Relaxed structures: Rh(111) on Bi2O3(−101) (bismite structure)

The metal film is strained to fit the substrate, and the learned potential PET-MAD placed it. DFT then relaxed the substrate's upper half and the film's two nearest planes, with the rest of the film rigid.

The substrate's slab alone (32 Bi and 48 O atoms), relaxed in r2SCAN+rVV10:
80
Lattice="7.4915 8.0783 0 -7.4915 8.0783 0 0 0 28.9585" pbc="T T F"
Bi 1.277 2.805 5.5
Bi 1.277 10.883 5.5
Bi -2.949 4.333 5.652
Bi -3.114 8.348 5.749
Bi 4.377 8.348 5.749
O -3.788 10.399 5.659
O 3.703 10.399 5.659
Bi -2.949 12.412 5.652
O 2.112 4.674 5.866
Bi 0.209 6.964 5.895
O 2.112 12.753 5.866
Bi 0.209 15.043 5.895
O -0.825 3.661 6.013
O -0.825 11.739 6.013
O -0.854 8.84 6.08
O 6.638 8.84 6.08
O -5.329 7.915 6.366
O 2.162 7.915 6.366
O -1.972 6.319 6.51
O 5.519 6.319 6.51
O 1.11 2.402 7.571
O 1.11 10.48 7.571
Bi -1.123 2.328 7.797
O -2.994 4.21 7.813
O -3.147 8.539 7.842
O 4.345 8.539 7.842
Bi -1.123 10.406 7.797
O -2.994 12.288 7.813
O 0.348 6.73 7.961
O 0.348 14.809 7.961
Bi 1.833 4.733 8.411
Bi 1.833 12.812 8.411
Bi -5.216 8.311 8.463
Bi 2.276 8.311 8.463
Bi -1.9 5.94 8.602
Bi -1.9 14.018 8.602
O -0.283 4.432 9.211
O -0.283 12.511 9.211
O -4.551 6.463 9.43
O 2.94 6.463 9.43
O 2.43 11.932 10.447
O -1.152 1.75 10.461
O 2.418 3.865 10.458
O -1.172 9.822 10.497
Bi 4.101 10.136 11.035
Bi -3.403 10.177 10.998
Bi 0.161 3.426 11.289
Bi -0.314 7.883 11.269
Bi 7.175 7.888 11.261
Bi 0.183 11.5 11.291
O -6.053 9.465 11.646
Bi -4.337 5.622 11.677
Bi 3.129 5.635 11.694
O 1.459 9.47 11.671
O -2.476 3.898 11.819
O -2.414 7.653 11.824
O 5.057 7.742 11.821
O -2.496 11.997 11.796
O 0.858 5.786 12.015
O 0.858 13.856 11.995
O -3.573 9.862 13.064
O 3.922 9.88 13.111
O -0.195 8.171 13.369
O 7.305 8.154 13.362
O 2.703 4.41 13.548
O 2.709 12.497 13.548
O -0.203 3.555 13.677
O -4.761 7.369 13.655
O 2.734 7.372 13.671
Bi -5.758 9.262 13.717
Bi 1.722 9.265 13.742
O -0.195 11.641 13.655
Bi -2.536 7.821 13.92
Bi 4.954 7.834 13.93
Bi -2.491 3.798 13.998
O -1.871 5.806 14.034
Bi -2.476 11.87 13.961
O -1.879 13.886 13.976
Bi 0.835 5.416 14.087
Bi 0.842 13.511 14.067

The substrate's slab alone (32 Bi and 48 O atoms), relaxed in r2SCAN+rVV10:
80
Lattice="7.4915 8.0783 0 -7.4915 8.0783 0 0 0 28.9585" pbc="T T F"
Bi 1.277 2.805 5.5
Bi 1.277 10.883 5.5
Bi -2.949 4.333 5.652
Bi -3.114 8.348 5.749
Bi 4.377 8.348 5.749
O -3.788 10.399 5.659
O 3.703 10.399 5.659
Bi -2.949 12.412 5.652
O 2.112 4.674 5.866
Bi 0.209 6.964 5.895
O 2.112 12.753 5.866
Bi 0.209 15.043 5.895
O -0.825 3.661 6.013
O -0.825 11.739 6.013
O -0.854 8.84 6.08
O 6.638 8.84 6.08
O -5.329 7.915 6.366
O 2.162 7.915 6.366
O -1.972 6.319 6.51
O 5.519 6.319 6.51
O 1.11 2.402 7.571
O 1.11 10.48 7.571
Bi -1.123 2.328 7.797
O -2.994 4.21 7.813
O -3.147 8.539 7.842
O 4.345 8.539 7.842
Bi -1.123 10.406 7.797
O -2.994 12.288 7.813
O 0.348 6.73 7.961
O 0.348 14.809 7.961
Bi 1.833 4.733 8.411
Bi 1.833 12.812 8.411
Bi -5.216 8.311 8.463
Bi 2.276 8.311 8.463
Bi -1.9 5.94 8.602
Bi -1.9 14.018 8.602
O -0.283 4.432 9.211
O -0.283 12.511 9.211
O -4.551 6.463 9.43
O 2.94 6.463 9.43
O -1.155 1.756 10.455
O 2.433 3.867 10.466
O -1.154 9.834 10.455
O 2.433 11.946 10.466
Bi -3.436 10.21 11
Bi 4.056 10.21 11
Bi -0.325 7.902 11.239
Bi 7.166 7.902 11.239
Bi 0.159 3.423 11.282
Bi 0.159 11.502 11.282
O -6.033 9.476 11.634
O 1.459 9.476 11.634
Bi -4.364 5.668 11.691
Bi 3.127 5.67 11.692
O -2.475 3.923 11.804
O -2.423 7.685 11.806
O 5.068 7.685 11.806
O -2.475 12.001 11.803
O 0.862 5.79 11.998
O 0.862 13.868 11.998
O -3.583 9.892 13.068
O 3.909 9.892 13.068
O -0.203 8.189 13.339
O 7.288 8.189 13.339
O 2.712 4.434 13.554
O -4.755 7.379 13.617
O 2.737 7.379 13.616
O 2.711 12.512 13.554
O -0.192 3.561 13.663
Bi -5.761 9.266 13.706
Bi 1.73 9.266 13.706
O -0.191 11.639 13.662
Bi -2.526 7.833 13.903
Bi 4.966 7.833 13.903
Bi -2.504 3.809 13.972
O -1.867 5.816 13.997
Bi -2.505 11.888 13.972
O -1.867 13.894 13.997
Bi 0.826 5.421 14.069
Bi 0.826 13.499 14.069

The strained film alone (80 Rh atoms), relaxed in r2SCAN+rVV10:
80
Lattice="7.4915 8.0783 0 -7.4915 8.0783 0 0 0 28.9585" pbc="T T F"
Rh -1.732 2.013 16.157
Rh 0.89 2.417 16.157
Rh -3.605 4.033 16.157
Rh -0.983 4.437 16.157
Rh 1.639 4.84 16.157
Rh 4.261 5.244 16.157
Rh -5.478 6.052 16.157
Rh -2.856 6.456 16.157
Rh -0.234 6.86 16.157
Rh 2.388 7.264 16.157
Rh 5.01 7.668 16.157
Rh -7.351 8.072 16.157
Rh -4.729 8.476 16.157
Rh -2.107 8.88 16.157
Rh 0.515 9.284 16.157
Rh 3.137 9.687 16.157
Rh -3.98 10.899 16.157
Rh -1.357 11.303 16.157
Rh 1.265 11.707 16.157
Rh -0.608 13.727 16.157
Rh -0.544 2.97 18.336
Rh 2.078 3.374 18.336
Rh -2.417 4.99 18.336
Rh 0.205 5.394 18.336
Rh 2.827 5.798 18.336
Rh 5.449 6.202 18.336
Rh -4.29 7.009 18.336
Rh -1.668 7.413 18.336
Rh 0.954 7.817 18.336
Rh 3.576 8.221 18.336
Rh 6.198 8.625 18.336
Rh -6.163 9.029 18.336
Rh -3.541 9.433 18.336
Rh -0.919 9.837 18.336
Rh 1.703 10.241 18.336
Rh 4.326 10.645 18.336
Rh -2.791 11.856 18.336
Rh -0.169 12.26 18.336
Rh 2.453 12.664 18.336
Rh 0.58 14.684 18.336
Rh -0.112 1.503 20.504
Rh -1.985 3.522 20.504
Rh 0.637 3.926 20.504
Rh 3.259 4.33 20.504
Rh -3.857 5.542 20.504
Rh -1.235 5.946 20.504
Rh 1.387 6.35 20.504
Rh 4.009 6.753 20.504
Rh 6.631 7.157 20.504
Rh -5.73 7.561 20.504
Rh -3.108 7.965 20.504
Rh -0.486 8.369 20.504
Rh 2.136 8.773 20.504
Rh 4.758 9.177 20.504
Rh -4.981 9.985 20.504
Rh -2.359 10.389 20.504
Rh 0.263 10.793 20.504
Rh 2.885 11.197 20.504
Rh -1.61 12.812 20.504
Rh 1.012 13.216 20.504
Rh -1.61 2.041 22.691
Rh 1.012 2.445 22.691
Rh -3.483 4.061 22.691
Rh -0.861 4.465 22.691
Rh 1.761 4.868 22.691
Rh 4.383 5.272 22.691
Rh -5.356 6.08 22.691
Rh -2.734 6.484 22.691
Rh -0.112 6.888 22.691
Rh 2.51 7.292 22.691
Rh 5.132 7.696 22.691
Rh -7.229 8.1 22.691
Rh -4.607 8.504 22.691
Rh -1.985 8.908 22.691
Rh 0.637 9.312 22.691
Rh 3.259 9.715 22.691
Rh -3.858 10.927 22.691
Rh -1.236 11.331 22.691
Rh 1.387 11.735 22.691
Rh -0.486 13.755 22.691
